Relaxed crystal structures

K2LiCoCl6 (Fm-3m), relaxed in r2SCAN+rVV10:
{"group": "Fm-3m", "cell": {"a": 9.545}, "sites": [["K", "8c", 0.25, 0.25, 0.25], ["Co", "4a", 0, 0, 0], ["Li", "4b", 0.5, 0.5, 0.5], ["Cl", "24e", 0.2365, 0, 0]]}

CsKGe2Cl6 (Fm-3m), relaxed in r2SCAN+rVV10:
{"group": "Fm-3m", "cell": {"a": 10.406}, "sites": [["K", "4a", 0, 0, 0], ["Cs", "4b", 0.5, 0.5, 0.5], ["Ge", "8c", 0.25, 0.25, 0.25], ["Cl", "24d", 0, 0.25, 0.25]]}
